Relaxed structures: P-3m1 TiSe2(0001) on Pnma GeS(100)

6 cells of TiSe2(0001) on 4 of GeS(100), with [11-20] along [010]; the film is strained by +1.6% and −4.3% in the plane and +1.5% along its normal. The learned potential PET-MAD placed the film on the substrate, for up to three pairs of terminations. DFT then relaxed up to 6 Å on each side of the interface, with the rest of the substrate held and the rest of the film rigid, and the same atoms of each slab alone.

The interface (40 Ge, 40 S, 24 Se and 12 Ti atoms), relaxed in r2SCAN+rVV10:
116
Lattice="3.6021 0 0 0 17.6372 0 0 0 50.4" pbc="T T F"
Ge 2.701 2.646 7.115
Ge 2.701 7.055 7.115
Ge 2.701 11.464 7.115
Ge 2.701 15.874 7.115
S 0.903 4.247 7.426
S 0.903 8.656 7.426
S 0.903 13.065 7.426
S 0.903 17.475 7.426
S 2.705 2.056 9.457
S 2.705 6.465 9.457
S 2.705 10.875 9.457
S 2.705 15.284 9.457
Ge 0.904 0.457 9.758
Ge 0.904 4.867 9.758
Ge 0.904 9.276 9.758
Ge 0.904 13.685 9.758
Ge 2.702 3.83 12.48
Ge 2.702 8.239 12.48
Ge 2.702 12.649 12.48
Ge 2.702 17.058 12.48
S 0.9 2.235 12.775
S 0.9 6.644 12.775
S 0.9 11.054 12.775
S 0.9 15.463 12.775
S 2.702 0.03 14.845
S 2.702 4.44 14.845
S 2.702 8.849 14.845
S 2.702 13.258 14.845
Ge 0.9 1.626 15.141
Ge 0.9 6.035 15.141
Ge 0.9 10.444 15.141
Ge 0.9 14.854 15.141
Ge 2.702 2.784 17.739
Ge 2.702 7.193 17.739
Ge 2.702 11.602 17.739
Ge 2.702 16.012 17.739
S 0.9 4.379 18.035
S 0.9 8.788 18.035
S 0.9 13.197 18.035
S 0.9 17.607 18.035
S 2.702 2.174 20.105
S 2.702 6.584 20.105
S 2.702 10.993 20.105
S 2.702 15.402 20.105
Ge 0.9 0.579 20.4
Ge 0.9 4.988 20.4
Ge 0.9 9.398 20.4
Ge 0.9 13.807 20.4
Ge 2.702 3.83 22.999
Ge 2.702 8.239 22.999
Ge 2.702 12.649 22.999
Ge 2.702 17.058 22.999
S 0.9 2.235 23.294
S 0.9 6.644 23.294
S 0.9 11.054 23.294
S 0.9 15.463 23.294
S 2.702 0.03 25.364
S 2.702 4.44 25.364
S 2.702 8.849 25.364
S 2.702 13.258 25.364
Ge 0.9 1.626 25.659
Ge 0.9 6.035 25.659
Ge 0.9 10.444 25.659
Ge 0.9 14.854 25.659
Ge 2.701 11.527 28.259
Ge 2.699 2.692 28.446
Ge 2.7 7.091 28.434
Ge 2.7 15.95 28.356
S 0.9 13.129 28.51
S 0.897 4.296 28.722
S 0.899 8.699 28.672
S 0.899 17.538 28.667
S 2.701 10.987 30.618
S 2.699 15.274 30.681
S 2.7 2.076 30.787
S 2.697 6.528 30.789
Ge 0.898 13.663 30.882
Ge 0.899 0.466 31.047
Ge 0.9 9.402 30.987
Ge 0.895 4.917 31.075
Se 0.879 7.56 34.147
Se 2.679 10.51 34.149
Se 0.877 1.7 34.173
Se 2.679 4.633 34.167
Se 0.877 13.468 34.172
Se 2.677 16.413 34.173
Ti 2.679 2.637 35.718
Ti 0.876 5.575 35.716
Ti 2.674 8.505 35.689
Ti 0.873 11.448 35.703
Ti 2.676 14.405 35.707
Ti 0.878 17.333 35.734
Se 2.68 6.542 37.247
Se 0.879 9.472 37.228
Se 2.678 12.415 37.234
Se 2.677 0.667 37.261
Se 0.878 3.603 37.252
Se 0.877 15.358 37.258
Se 0.877 1.529 40.313
Se 2.678 4.469 40.313
Se 0.877 7.409 40.313
Se 2.678 10.348 40.313
Se 0.877 13.288 40.313
Se 2.678 16.227 40.313
Ti 2.673 2.493 41.853
Ti 0.872 5.432 41.853
Ti 2.673 8.372 41.853
Ti 0.872 11.311 41.853
Ti 2.673 14.251 41.853
Ti 0.872 17.191 41.853
Se 2.677 0.496 43.389
Se 0.876 3.435 43.389
Se 2.677 6.375 43.389
Se 0.876 9.314 43.389
Se 2.677 12.254 43.389
Se 0.876 15.193 43.389

The strained slab of P-3m1 TiSe2(0001) alone (24 Se and 12 Ti atoms), relaxed in r2SCAN+rVV10:
36
Lattice="3.6021 0 0 0 17.6372 0 0 0 22.4" pbc="T T F"
Se 0.879 1.725 6.532
Se 2.679 4.664 6.533
Se 0.879 7.604 6.534
Se 2.679 10.542 6.534
Se 0.879 13.482 6.532
Se 2.68 16.421 6.532
Ti 2.679 2.671 8.079
Ti 0.879 5.611 8.08
Ti 2.679 8.55 8.082
Ti 0.879 11.49 8.08
Ti 2.68 14.429 8.08
Ti 0.878 17.369 8.078
Se 2.679 0.687 9.617
Se 0.878 3.627 9.618
Se 2.679 6.566 9.619
Se 0.878 9.507 9.62
Se 2.679 12.446 9.618
Se 0.878 15.386 9.617
Se 0.88 1.621 12.676
Se 2.681 4.561 12.676
Se 0.88 7.5 12.676
Se 2.681 10.44 12.676
Se 0.88 13.379 12.676
Se 2.681 16.319 12.676
Ti 2.675 2.584 14.215
Ti 0.874 5.524 14.215
Ti 2.675 8.464 14.215
Ti 0.874 11.403 14.215
Ti 2.675 14.343 14.215
Ti 0.874 17.282 14.215
Se 2.68 0.587 15.751
Se 0.879 3.527 15.751
Se 2.68 6.466 15.751
Se 0.879 9.406 15.751
Se 2.68 12.345 15.751
Se 0.879 15.285 15.751
